Relaxed point defects in NdAsO4 (P21/c)

Each is one defect in a periodic cell, named by the atoms that it adds and removes. Nearby atoms may have rearranged, and its site needn't be the most stable one. Unless it was free, the lattice is the bulk crystal's, which may come from another functional.

Bi in place of one As atom (As11BiNd12O48), loosely relaxed in r2SCAN:
72
Lattice="-6.6911 7.1266 0.0119 -1.789 -7.1266 -6.6937 -4.9021 -7.1266 6.7056" pbc="T T T"
O -8.366 -1.137 -5.935
As -7.416 -2.425 -5.366
O -4.206 -7.168 -5.021
Nd -1.972 -6.09 -4.783
As -5.383 -5.989 -4.704
O -4.507 -4.692 -4.06
O -6.344 -2.049 -4.124
O -6.524 -6.422 -3.529
O -6.484 0.792 -3.453
O -8.678 -0.768 -3.2
O -4.085 -2.474 -2.65
O -4.018 -9.594 -2.637
O -2.205 -5.085 -2.561
O -8.857 -5.041 -2.58
As -3.111 -1.205 -2.092
As -9.8 -1.179 -1.99
Nd -6.539 -8.193 -1.879
Nd -6.524 -1.068 -1.888
O -4.233 0.03 -1.8
O -4.273 -7.118 -1.683
O -6.626 -3.476 -1.664
O -6.623 -10.66 -1.557
O -6.669 3.589 -1.645
Nd -4.405 -4.666 -1.451
Nd -4.382 2.473 -1.51
Nd -11.021 -4.618 -1.434
As -7.758 -4.695 -1.347
As -7.819 2.395 -1.297
O -6.736 -5.946 -0.829
O -8.683 -1.529 -0.771
O -2.062 -1.522 -0.811
O -8.72 -8.604 -0.731
O -6.886 1.098 -0.719
O -8.836 -4.409 -0.068
O -2.248 -4.345 -0.094
O -10.915 -2.765 0.094
O -4.421 -2.772 0.1
O -4.523 4.352 0.085
O -6.57 -8.036 0.616
O -6.493 -1.12 0.743
O -4.652 1.505 0.725
O -4.633 -5.58 0.793
O -11.358 -5.53 0.819
As -5.539 -2.404 1.32
Nd -9.119 -9.619 1.446
Bi -5.587 -9.517 1.519
Nd -8.872 -2.465 1.468
Nd -2.311 -2.492 1.463
O -6.689 -3.601 1.646
O -7.06 -10.86 1.653
O -9.134 -7.166 1.696
O -9.078 -0.004 1.684
O -6.772 3.505 1.655
Nd -6.87 -6.002 1.855
Nd -6.847 1.073 1.877
As -10.26 -5.952 2.039
As -3.573 -5.974 2.046
O -9.29 -4.688 2.627
O -4.482 -2.083 2.591
O -9.362 2.45 2.684
O -10.833 -2.042 2.845
O -4.72 -6.417 3.218
O -6.855 -8.04 3.373
O -6.886 -0.733 3.484
O -7.036 -5.132 4.111
O -8.762 -2.551 4.103
As -7.992 -1.171 4.694
Nd -11.431 -1.047 4.932
O -9.185 -0.004 5.023
As -6.026 -4.716 5.4
O -5.131 -6.017 6.029
O -7.233 -4.308 6.525

Bi in place of one As atom (As11BiNd12O48, charge +2, atomic moments summing to 1.7 μB), loosely relaxed in r2SCAN:
72
Lattice="-6.6911 7.1266 0.0119 -1.789 -7.1266 -6.6937 -4.9021 -7.1266 6.7056" pbc="T T T"
O -8.378 -1.134 -5.911
As -7.441 -2.433 -5.332
O -4.253 -7.188 -5.01
Nd -2.069 -6.125 -4.855
As -5.4 -5.988 -4.671
O -4.47 -4.704 -4.083
O -6.374 -2.149 -4.063
O -6.57 0.641 -3.586
O -6.515 -6.33 -3.438
O -8.731 -0.805 -3.196
O -2.127 -4.952 -2.703
O -4.06 -2.51 -2.669
O -4.172 -9.533 -2.511
O -8.889 -5.077 -2.476
As -3.114 -1.202 -2.148
Nd -6.504 -8.236 -2.002
As -9.861 -1.13 -1.98
Nd -6.587 -1.094 -1.885
O -4.275 0.003 -1.88
O -6.701 -10.69 -1.78
O -4.304 -7.022 -1.751
O -6.742 3.685 -1.793
Nd -11.117 -4.651 -1.518
Nd -4.462 -4.644 -1.496
O -6.683 -3.54 -1.532
Nd -4.418 2.448 -1.454
As -7.838 2.425 -1.337
As -7.855 -4.721 -1.184
O -2.049 -1.447 -0.868
O -6.816 1.198 -0.786
O -8.591 -8.581 -0.651
O -8.817 -1.46 -0.701
O -6.916 -6.026 -0.598
O -2.299 -4.322 -0.185
O -9.004 -4.246 -0.016
O -4.457 -2.801 0.081
O -4.559 4.36 0.105
O -5.487 -8.881 0.267
O -11.263 -2.752 0.279
O -6.565 -1.152 0.746
O -4.62 -5.679 0.811
O -11.418 -5.471 0.769
O -4.678 1.481 0.763
O -7.094 -10.816 1.35
As -5.563 -2.412 1.3
Nd -2.328 -2.458 1.4
Nd -9.141 -9.643 1.479
Nd -8.806 -2.333 1.577
O -6.823 3.508 1.625
O -9.038 -6.968 1.722
O -6.681 -3.623 1.725
O -8.996 0.069 1.712
Nd -6.718 -6.01 1.939
As -10.33 -5.912 2.002
Nd -6.83 1.116 1.969
As -3.514 -5.934 2.063
Bi -5.435 -10.229 2.501
O -4.475 -2 2.516
O -9.282 2.517 2.611
O -9.766 -4.445 2.703
O -10.792 -1.569 2.741
O -6.859 -8.171 3.245
O -4.593 -6.194 3.368
O -6.892 -0.789 3.497
O -7.133 -5.244 4.123
O -8.721 -2.568 4.215
As -7.919 -1.195 4.789
Nd -11.332 -0.909 5.006
O -9.094 -0.01 5.128
As -6.08 -4.7 5.349
O -5.173 -5.971 6.031
O -7.261 -4.269 6.489

Bi in place of one As atom (As11BiNd12O48, charge +4, atomic moments summing to 1.7 μB), loosely relaxed in r2SCAN:
72
Lattice="-6.6911 7.1266 0.0119 -1.789 -7.1266 -6.6937 -4.9021 -7.1266 6.7056" pbc="T T T"
O -8.341 -1.081 -5.933
As -7.394 -2.391 -5.374
O -4.158 -7.151 -4.976
Nd -2.026 -6.036 -4.733
As -5.301 -5.94 -4.7
O -6.329 -1.987 -4.135
O -4.429 -4.659 -3.995
O -6.479 -6.374 -3.552
O -6.521 0.903 -3.389
O -8.758 -0.707 -3.169
O -10.53 -2.695 -2.683
O -3.963 -2.362 -2.717
O -8.857 -5.209 -2.539
O -2.27 -5.158 -2.462
Nd -6.905 -8.175 -2.061
As -3.117 -1.038 -2.053
As -9.744 -1.39 -1.994
Nd -6.516 -1.049 -1.903
O -6.637 -3.493 -1.739
O -4.336 0.081 -1.719
O -6.805 3.625 -1.578
O -6.459 -10.425 -1.471
Nd -4.45 -4.6 -1.509
Nd -4.601 2.482 -1.541
O -4.393 -7.528 -1.394
Nd -11.055 -4.679 -1.376
As -7.743 -4.723 -1.366
As -7.884 2.368 -1.203
O -8.914 -8.859 -0.91
O -6.683 -5.958 -0.838
O -8.622 -1.638 -0.771
O -2.092 -1.461 -0.779
O -6.816 1.149 -0.695
O -8.731 -4.447 0.002
O -2.299 -4.425 0.027
O -4.355 -2.872 0.089
O -4.484 4.332 0.1
O -8.144 -11.544 0.406
O -10.72 -2.772 0.508
Bi -4.971 -8.165 0.649
O -6.937 -8.13 0.641
O -6.428 -1.173 0.704
O -4.505 1.598 0.704
O -4.686 -5.926 0.785
O -11.504 -5.436 0.853
As -5.439 -2.422 1.291
O -8.834 0.133 1.312
Nd -2.257 -2.456 1.447
Nd -9.095 -9.553 1.46
Nd -8.59 -2.437 1.524
O -9.299 -7.12 1.582
O -6.752 3.533 1.65
O -6.542 -3.645 1.699
Nd -7.237 -5.889 1.824
Nd -6.683 1.112 1.81
As -3.411 -6.121 1.958
As -10.382 -5.89 2.029
O -6.658 -10.478 2.524
O -4.289 -7.505 2.635
O -9.279 -4.704 2.606
O -4.416 -1.994 2.553
O -5.56 -9.915 2.656
O -3.074 -4.77 2.842
O -7.173 -0.922 3.312
O -6.871 -7.563 3.535
O -9.337 -2.394 3.997
O -7.171 -4.604 4.442
As -8.247 -1.24 4.622
Nd -11.5 -1.064 4.97
O -9.247 0.036 5.061
O -4.847 -5.887 5.385
As -5.847 -4.515 5.478

Bi in place of one As atom (As11BiNd12O48, charge -2), loosely relaxed in r2SCAN:
72
Lattice="-6.6911 7.1266 0.0119 -1.789 -7.1266 -6.6937 -4.9021 -7.1266 6.7056" pbc="T T T"
O -8.288 -1.116 -5.92
As -7.341 -2.401 -5.336
O -4.246 -7.222 -4.989
Nd -2.037 -6.103 -4.769
As -5.421 -6.065 -4.589
O -6.276 -2.077 -4.074
O -4.539 -4.759 -3.968
O -6.537 0.731 -3.623
O -6.559 -6.511 -3.41
O -8.699 -0.729 -3.038
O -10.383 -2.671 -2.892
O -2.213 -5.071 -2.594
O -3.959 -2.545 -2.617
O -8.84 -5.158 -2.422
As -3.112 -1.208 -2.016
As -9.881 -1.362 -1.904
Nd -6.63 -1.061 -1.915
O -4.305 -7.185 -1.813
O -6.712 3.705 -1.83
O -6.812 -10.701 -1.655
Nd -11.232 -4.617 -1.744
O -4.314 -0.043 -1.739
Nd -6.511 -8.253 -1.641
O -6.607 -3.53 -1.605
Nd -4.485 2.445 -1.452
Nd -4.377 -4.758 -1.398
As -7.794 2.467 -1.393
As -7.793 -4.681 -1.186
O -6.745 1.237 -0.843
O -4.603 -9.526 -0.659
O -8.763 -8.56 -0.748
O -8.684 -1.648 -0.725
O -2.055 -1.486 -0.734
O -6.794 -5.957 -0.638
O -2.192 -4.309 -0.166
O -8.841 -4.247 0.065
O -4.474 4.337 0.124
O -4.37 -2.915 0.192
O -11.365 -5.347 0.707
O -6.696 -8.312 0.816
O -6.416 -1.194 0.77
O -4.671 1.46 0.83
O -4.576 -5.847 0.853
O -8.801 0.082 1.296
Bi -5.318 -9.782 1.412
Nd -2.252 -2.55 1.448
As -5.457 -2.46 1.405
O -7.076 -10.971 1.488
Nd -8.912 -9.622 1.451
Nd -8.653 -2.288 1.605
O -6.707 3.519 1.641
O -9.094 -6.977 1.656
O -6.612 -3.645 1.773
Nd -6.726 -6.143 1.895
As -10.296 -5.819 1.953
Nd -6.86 1.135 1.958
As -3.498 -6.33 2.095
O -10.632 -0.959 2.506
O -9.154 2.182 2.572
O -9.559 -4.48 2.696
O -4.402 -2.105 2.67
O -7.129 -0.9 3.35
O -6.832 -7.953 3.506
O -4.572 -5.964 3.5
O -7.223 -5.207 4.118
O -9.025 -2.502 4.208
As -8.091 -1.187 4.723
Nd -11.433 -0.93 4.868
O -9.198 0.041 5.089
As -6.167 -4.769 5.372
O -5.319 -6.067 6.07
O -7.346 -4.271 6.485

Bi in place of one As atom (As11BiNd12O48, charge -4), loosely relaxed in r2SCAN:
72
Lattice="-6.6911 7.1266 0.0119 -1.789 -7.1266 -6.6937 -4.9021 -7.1266 6.7056" pbc="T T T"
O -8.24 -1.057 -5.96
As -7.347 -2.383 -5.398
O -4.343 -7.274 -5.01
Nd -2.145 -6.104 -4.793
As -5.479 -6.095 -4.546
O -6.224 -2.11 -4.171
O -4.565 -4.815 -3.931
O -6.565 0.703 -3.613
O -6.644 -6.621 -3.439
O -8.737 -0.842 -3.165
O -10.59 -2.588 -2.659
O -8.815 -5.165 -2.566
O -2.195 -5.164 -2.515
O -4.093 -2.529 -2.479
O -4.217 -7.031 -2.022
Nd -6.498 -1.131 -2.034
As -3.132 -1.233 -1.944
O -6.719 3.724 -1.855
As -9.809 -1.272 -1.805
Nd -11.157 -4.744 -1.672
O -6.577 -3.616 -1.661
O -4.338 -0.078 -1.633
Nd -6.252 -8.253 -1.514
Nd -4.412 2.406 -1.455
Nd -4.335 -4.749 -1.369
As -7.761 2.478 -1.371
As -7.82 -4.715 -1.278
O -8.644 -8.575 -0.981
O -8.369 -1.629 -0.887
O -6.712 1.253 -0.818
O -5.957 -10.443 -0.688
O -2.076 -1.518 -0.665
O -6.904 -5.984 -0.609
O -10.697 -1.646 -0.26
O -9.022 -4.229 -0.174
O -2.151 -4.254 -0.137
O -4.509 4.342 0.046
O -4.361 -2.984 0.36
O -11.431 -5.43 0.717
O -4.666 -5.849 0.829
O -6.321 -1.166 0.763
O -6.741 -8.303 0.863
O -4.675 1.531 0.866
O -8.894 0.201 1.053
Bi -5.432 -9.908 1.294
Nd -8.9 -9.629 1.302
Nd -8.799 -2.172 1.368
As -5.54 -2.497 1.483
O -9.157 -7.039 1.608
Nd -2.303 -2.576 1.601
O -6.734 3.576 1.649
O -6.77 -3.647 1.695
O -7.167 -10.949 1.837
Nd -6.903 1.119 1.83
As -10.339 -5.868 1.945
As -3.546 -6.349 2.037
Nd -6.805 -6.154 1.958
O -9.566 -4.518 2.594
O -10.504 -0.929 2.579
O -9.2 2.14 2.595
O -4.559 -2.267 2.844
O -7.394 -0.828 3.112
O -4.683 -5.969 3.407
O -6.894 -8.07 3.52
O -8.937 -2.625 4.149
O -7.383 -5.483 4.161
As -8.092 -1.242 4.589
Nd -11.502 -0.844 4.888
As -6.114 -4.622 5.118
O -9.196 -0.062 5.128
O -5.339 -5.993 6
O -7.286 -4.242 6.417

Bi in place of one As atom (As11BiNd12O48, charge -3, atomic moments summing to 0.8 μB), loosely relaxed in r2SCAN:
72
Lattice="-6.6911 7.1266 0.0119 -1.789 -7.1266 -6.6937 -4.9021 -7.1266 6.7056" pbc="T T T"
O -8.243 -1.075 -5.945
As -7.349 -2.392 -5.365
O -4.323 -7.277 -4.987
Nd -2.13 -6.126 -4.756
As -5.476 -6.103 -4.553
O -6.24 -2.094 -4.13
O -4.588 -4.828 -3.894
O -6.555 0.718 -3.623
O -6.645 -6.661 -3.463
O -8.716 -0.838 -3.14
O -10.565 -2.6 -2.768
O -8.76 -5.164 -2.576
O -2.2 -5.169 -2.517
O -4.055 -2.507 -2.531
As -3.108 -1.214 -1.971
Nd -6.511 -1.097 -1.992
O -4.211 -7.083 -1.904
O -6.717 3.707 -1.863
As -9.82 -1.325 -1.838
Nd -11.06 -4.678 -1.67
O -4.286 -0.022 -1.697
Nd -6.307 -8.264 -1.574
O -6.554 -3.582 -1.644
Nd -4.394 2.452 -1.452
Nd -4.333 -4.747 -1.359
As -7.76 2.463 -1.376
As -7.765 -4.719 -1.287
O -8.665 -8.575 -0.982
O -6.268 -10.59 -0.871
O -8.43 -1.617 -0.849
O -6.703 1.242 -0.826
O -2.062 -1.532 -0.693
O -6.824 -5.985 -0.644
O -10.812 -1.982 -0.375
O -8.965 -4.271 -0.168
O -2.146 -4.289 -0.134
O -4.484 4.339 0.095
O -4.367 -2.956 0.315
O -11.42 -5.367 0.715
O -6.325 -1.149 0.734
O -6.755 -8.31 0.823
O -4.654 1.525 0.848
O -4.663 -5.804 0.892
O -8.936 0.148 1.092
Bi -5.48 -9.89 1.33
Nd -8.93 -9.587 1.358
As -5.548 -2.487 1.446
Nd -8.83 -2.218 1.393
Nd -2.303 -2.583 1.544
O -9.142 -7.002 1.598
O -6.783 -3.634 1.646
O -6.731 3.555 1.644
O -7.202 -10.952 1.832
Nd -6.908 1.099 1.815
As -10.331 -5.839 1.941
Nd -6.783 -6.12 1.952
As -3.545 -6.336 2.086
O -10.63 -0.94 2.539
O -9.556 -4.494 2.611
O -9.149 2.128 2.599
O -4.582 -2.295 2.822
O -7.391 -0.873 3.103
O -6.853 -7.996 3.522
O -4.61 -5.934 3.508
O -7.28 -5.288 4.141
O -9.067 -2.533 4.194
As -8.107 -1.209 4.594
Nd -11.453 -0.881 4.894
O -9.17 0.015 5.109
As -6.029 -4.651 5.286
O -5.389 -6.062 6.085
O -7.253 -4.184 6.437

Bi in place of one As atom (As11BiNd12O48, charge -1, atomic moments summing to 0.9 μB), loosely relaxed in r2SCAN:
72
Lattice="-6.6911 7.1266 0.0119 -1.789 -7.1266 -6.6937 -4.9021 -7.1266 6.7056" pbc="T T T"
O -8.362 -1.162 -5.953
As -7.394 -2.427 -5.366
O -4.201 -7.142 -4.969
Nd -1.951 -6.145 -4.828
As -5.395 -5.98 -4.646
O -6.317 -2.037 -4.132
O -4.603 -4.636 -4.003
O -6.521 -6.454 -3.472
O -6.504 0.747 -3.486
O -8.681 -0.811 -3.204
O -4.018 -9.603 -2.63
O -2.204 -5.108 -2.602
O -4.039 -2.467 -2.633
O -8.838 -5.065 -2.544
As -9.806 -1.185 -1.987
As -3.116 -1.173 -2.04
Nd -6.534 -1.077 -1.895
Nd -6.529 -8.245 -1.773
O -4.286 0.02 -1.756
O -6.7 3.639 -1.79
O -6.685 -10.7 -1.652
O -4.278 -7.121 -1.694
O -6.625 -3.497 -1.64
Nd -4.389 -4.664 -1.452
Nd -4.426 2.467 -1.519
Nd -11.049 -4.597 -1.439
As -7.81 2.426 -1.361
As -7.75 -4.72 -1.301
O -6.727 -5.969 -0.764
O -8.683 -1.489 -0.761
O -2.081 -1.481 -0.75
O -6.828 1.173 -0.757
O -8.747 -8.526 -0.711
O -2.229 -4.288 -0.161
O -8.843 -4.412 -0.048
O -10.957 -2.791 0.084
O -4.422 -2.821 0.14
O -4.528 4.343 0.071
O -6.612 -8.25 0.735
O -6.481 -1.137 0.741
O -4.563 -5.676 0.788
O -11.349 -5.634 0.758
O -4.649 1.487 0.762
O -7.211 -11.048 1.401
Nd -9.042 -9.61 1.405
As -5.549 -2.428 1.351
Nd -2.306 -2.48 1.47
Nd -8.906 -2.425 1.458
Bi -5.554 -9.753 1.693
O -6.691 -3.636 1.657
O -8.968 0.053 1.671
O -6.752 3.506 1.668
O -9.071 -7.099 1.761
Nd -6.755 -6.119 1.839
Nd -6.81 1.083 1.91
As -10.27 -5.941 2.03
As -3.503 -5.972 2.072
O -9.496 -4.564 2.639
O -4.477 -2.079 2.607
O -9.263 2.473 2.627
O -10.737 -1.563 2.714
O -4.646 -6.196 3.318
O -6.838 -7.98 3.466
O -6.859 -0.758 3.489
O -7.109 -5.205 4.078
O -8.73 -2.581 4.108
As -7.995 -1.176 4.674
Nd -11.43 -0.995 4.887
O -9.185 0.001 4.965
As -6.09 -4.74 5.352
O -5.224 -6.04 6.024
O -7.318 -4.259 6.424

Bi in place of one As atom (As11BiNd12O48, charge +1, atomic moments summing to 0.9 μB), loosely relaxed in r2SCAN:
72
Lattice="-6.6911 7.1266 0.0119 -1.789 -7.1266 -6.6937 -4.9021 -7.1266 6.7056" pbc="T T T"
O -8.373 -1.133 -5.809
As -7.385 -2.42 -5.276
O -4.209 -7.165 -4.974
Nd -2 -6.049 -4.717
As -5.389 -6.002 -4.608
O -6.254 -2.025 -4.101
O -4.534 -4.684 -3.986
O -6.576 -6.45 -3.469
O -6.454 0.835 -3.422
O -8.596 -0.732 -3.127
O -10.472 -2.551 -2.607
O -4.063 -2.463 -2.553
O -8.878 -5.201 -2.525
O -2.205 -5.074 -2.484
O -4.286 -7.058 -1.935
As -3.124 -1.211 -1.91
As -9.765 -1.13 -1.946
Nd -6.506 -1.063 -1.878
Nd -6.625 -8.199 -1.747
O -6.637 -3.531 -1.679
O -4.234 0.036 -1.656
O -6.73 3.657 -1.736
O -6.626 -10.677 -1.573
Nd -4.441 2.471 -1.459
Nd -4.396 -4.669 -1.441
Nd -11.039 -4.624 -1.423
As -7.789 -4.719 -1.325
As -7.795 2.413 -1.253
O -8.855 -8.601 -0.809
O -6.839 -5.987 -0.699
O -2.047 -1.554 -0.663
O -8.653 -1.408 -0.691
O -6.739 1.19 -0.723
O -4.549 -8.94 -0.479
O -8.889 -4.271 -0.109
O -2.154 -4.395 0.024
O -4.6 4.401 0.076
O -4.327 -2.834 0.187
O -10.913 -2.783 0.451
O -4.622 -5.692 0.775
O -11.375 -5.51 0.817
O -6.423 -1.178 0.752
O -4.632 1.526 0.804
O -6.728 -8.275 0.865
Nd -9.02 -9.582 1.424
As -5.446 -2.432 1.382
Nd -8.61 -2.422 1.497
Nd -2.268 -2.509 1.572
O -7.084 -10.883 1.699
O -9.103 -7.05 1.727
O -6.594 -3.65 1.678
O -9.027 -0.032 1.685
O -6.721 3.503 1.778
Nd -6.834 -6.106 1.865
Nd -6.798 1.063 1.878
As -3.575 -6.071 2.042
As -10.271 -5.867 2.05
Bi -5.688 -9.51 2.171
O -9.414 -4.513 2.633
O -4.443 -2.055 2.679
O -9.526 2.394 2.785
O -4.696 -6.816 3.095
O -7.038 -0.921 3.357
O -6.85 -7.991 3.587
O -7.055 -5.099 4.098
O -9.231 -2.314 4.068
As -8.138 -1.122 4.634
O -9.208 0.128 5.049
Nd -11.381 -1.031 5.184
As -6.056 -4.698 5.405
O -5.186 -6.012 6.048
O -7.274 -4.243 6.497

Bi in place of one As atom (As11BiNd12O48, charge +3, atomic moments summing to 0.8 μB), loosely relaxed in r2SCAN:
72
Lattice="-6.6911 7.1266 0.0119 -1.789 -7.1266 -6.6937 -4.9021 -7.1266 6.7056" pbc="T T T"
O -8.373 -1.17 -5.906
As -7.462 -2.473 -5.285
Nd -4.304 -2.499 -5.211
O -4.241 -7.195 -4.973
Nd -2.053 -6.19 -4.82
As -5.413 -6.005 -4.663
O -4.55 -4.682 -4.073
O -6.372 -2.127 -4.053
O -6.544 0.679 -3.559
O -6.547 -6.348 -3.445
O -8.708 -0.875 -3.212
O -4.001 -2.588 -2.664
O -2.278 -5.217 -2.644
O -4.138 -9.56 -2.547
O -8.901 -5.095 -2.488
As -3.082 -1.254 -2.185
O -6.925 3.646 -2.186
Nd -6.519 -8.238 -2.012
As -9.857 -1.145 -1.993
O -4.237 -0.035 -1.979
Nd -6.585 -1.091 -1.872
O -4.333 -7.07 -1.755
O -6.649 -10.688 -1.724
Nd -4.494 -4.688 -1.476
Nd -11.089 -4.612 -1.486
O -6.693 -3.526 -1.55
O -10.839 -7.076 -1.423
As -7.89 2.377 -1.437
Nd -4.321 2.401 -1.431
As -7.863 -4.709 -1.211
O -1.97 -1.396 -0.935
O -6.742 1.299 -0.83
O -8.578 -8.648 -0.652
O -8.812 -1.41 -0.694
O -6.94 -6.008 -0.595
O -2.25 -4.259 -0.234
O -8.946 -11.464 -0.108
O -9.02 -4.197 -0.057
O -4.447 -2.776 0.056
O -4.619 4.284 0.125
O -4.59 -9.662 0.197
O -5.603 -8.766 0.311
O -6.57 -1.147 0.742
O -4.673 1.399 0.74
O -4.669 -5.67 0.837
O -11.413 -5.008 1.065
As -5.544 -2.397 1.284
Nd -2.328 -2.472 1.418
O -7.133 -10.862 1.493
O -9.166 -7.013 1.563
Nd -8.751 -2.348 1.556
O -6.665 -3.599 1.727
O -6.847 3.49 1.701
O -9.042 0.04 1.766
Nd -6.83 -5.949 1.949
Nd -6.846 1.104 1.962
As -3.564 -5.952 2.086
As -10.273 -5.844 2.08
Bi -5.573 -10.049 2.372
O -4.472 -1.998 2.512
O -9.351 2.507 2.638
O -10.785 -1.696 2.718
O -9.327 -4.608 2.771
O -6.914 -8.251 3.095
O -4.637 -6.318 3.366
O -6.933 -0.808 3.504
O -7.048 -5.284 4.215
O -8.863 -2.471 4.299
As -7.926 -1.166 4.835
Nd -11.219 -0.966 5.047
As -5.982 -4.737 5.417
O -4.989 -5.965 6.072

Bi in place of one As atom (As11BiNd12O48, charge +4, atomic moments summing to 1.7 μB), loosely relaxed in HSE06:
72
Lattice="-6.6911 7.1266 0.0119 -1.789 -7.1266 -6.6937 -4.9021 -7.1266 6.7056" pbc="T T T"
O -8.324 -1.089 -5.95
As -7.404 -2.406 -5.38
O -4.148 -7.149 -4.965
Nd -2.021 -6.064 -4.719
As -5.311 -5.961 -4.692
O -6.348 -2.006 -4.136
O -4.488 -4.668 -3.968
O -6.505 -6.446 -3.591
O -6.552 0.854 -3.428
O -8.764 -0.704 -3.171
O -10.501 -2.726 -2.687
O -3.95 -2.353 -2.721
O -8.839 -5.186 -2.548
O -2.255 -5.137 -2.467
Nd -6.918 -8.194 -2.068
As -3.134 -1.014 -2.062
As -9.745 -1.407 -2.01
Nd -6.544 -1.039 -1.916
O -6.624 -3.476 -1.715
O -4.367 0.086 -1.737
O -6.78 3.634 -1.583
O -6.47 -10.429 -1.453
Nd -4.417 -4.537 -1.522
Nd -4.588 2.489 -1.519
O -4.4 -7.561 -1.426
Nd -11.061 -4.696 -1.388
As -7.724 -4.717 -1.375
As -7.87 2.389 -1.213
O -8.926 -8.825 -0.892
O -6.671 -5.956 -0.869
O -8.623 -1.615 -0.782
O -2.109 -1.43 -0.789
O -6.826 1.156 -0.7
O -8.714 -4.44 -0.009
O -2.284 -4.376 0.001
O -4.358 -2.886 0.116
O -4.475 4.299 0.121
O -8.122 -11.529 0.469
O -10.707 -2.698 0.509
O -6.903 -8.101 0.649
Bi -4.945 -8.107 0.616
O -4.608 -5.937 0.742
O -6.439 -1.207 0.714
O -4.495 1.581 0.703
O -11.487 -5.432 0.848
As -5.454 -2.448 1.307
Nd -2.274 -2.448 1.426
O -8.813 0.127 1.395
Nd -9.141 -9.559 1.464
Nd -8.578 -2.448 1.49
O -9.304 -7.136 1.586
O -6.768 3.53 1.631
O -6.556 -3.674 1.699
Nd -7.276 -5.903 1.799
Nd -6.665 1.099 1.807
As -3.409 -6.133 1.998
As -10.389 -5.91 2.027
O -6.607 -10.46 2.458
O -5.539 -9.937 2.648
O -4.333 -7.477 2.64
O -9.276 -4.747 2.614
O -4.427 -2.034 2.565
O -3.109 -4.777 2.87
O -7.145 -0.915 3.333
O -6.896 -7.517 3.542
O -9.31 -2.391 3.989
O -7.184 -4.598 4.528
As -8.241 -1.23 4.615
Nd -11.52 -1.03 4.969
O -9.261 0.04 5.018
O -4.857 -5.883 5.429
As -5.849 -4.51 5.537

Bi in place of one As atom (As11BiNd12O48, charge +3, atomic moments summing to 0.8 μB), loosely relaxed in HSE06:
72
Lattice="-6.6911 7.1266 0.0119 -1.789 -7.1266 -6.6937 -4.9021 -7.1266 6.7056" pbc="T T T"
O -8.325 -1.17 -5.92
As -7.456 -2.488 -5.294
Nd -4.306 -2.54 -5.219
O -4.216 -7.206 -4.968
Nd -2.015 -6.217 -4.809
As -5.4 -6.029 -4.678
O -4.579 -4.689 -4.083
O -6.37 -2.136 -4.064
O -6.539 0.647 -3.575
O -6.545 -6.395 -3.481
O -8.708 -0.86 -3.191
O -3.97 -2.606 -2.667
O -2.287 -5.244 -2.639
O -4.122 -9.561 -2.524
O -8.888 -5.074 -2.487
As -3.076 -1.262 -2.19
O -6.976 3.647 -2.207
Nd -6.539 -8.24 -2.022
As -9.87 -1.127 -1.987
O -4.228 -0.048 -1.995
Nd -6.613 -1.075 -1.897
O -4.353 -7.063 -1.771
O -6.629 -10.693 -1.696
O -6.678 -3.512 -1.553
Nd -4.478 -4.675 -1.478
Nd -11.062 -4.581 -1.483
O -10.855 -7.067 -1.446
As -7.9 2.368 -1.443
Nd -4.278 2.398 -1.44
As -7.856 -4.679 -1.21
O -1.969 -1.395 -0.94
O -6.755 1.296 -0.847
O -8.824 -1.377 -0.69
O -8.594 -8.636 -0.642
O -6.957 -5.976 -0.582
O -2.26 -4.247 -0.254
O -8.957 -11.448 -0.149
O -9.024 -4.139 -0.086
O -4.439 -2.809 0.085
O -4.6 4.23 0.15
O -4.705 -9.627 0.217
O -5.662 -8.714 0.296
O -6.564 -1.155 0.745
O -4.655 1.372 0.726
O -4.655 -5.67 0.843
O -11.393 -5.009 1.082
As -5.555 -2.412 1.282
Nd -2.348 -2.493 1.407
Nd -8.757 -2.332 1.536
O -7.132 -10.884 1.575
O -9.144 -6.989 1.568
O -6.692 -3.601 1.703
O -6.855 3.49 1.684
O -9.018 0.059 1.781
Nd -6.802 -5.946 1.945
Nd -6.817 1.1 1.98
As -3.557 -5.953 2.092
As -10.26 -5.841 2.093
Bi -5.59 -10.036 2.388
O -4.485 -2.026 2.514
O -9.377 2.52 2.65
O -10.77 -1.755 2.739
O -9.344 -4.605 2.804
O -6.895 -8.253 3.109
O -4.639 -6.347 3.347
O -6.924 -0.776 3.536
O -7.019 -5.266 4.195
O -8.845 -2.466 4.311
As -7.934 -1.154 4.844
Nd -11.237 -0.93 5.038
As -5.97 -4.736 5.415
O -5.02 -5.979 6.083
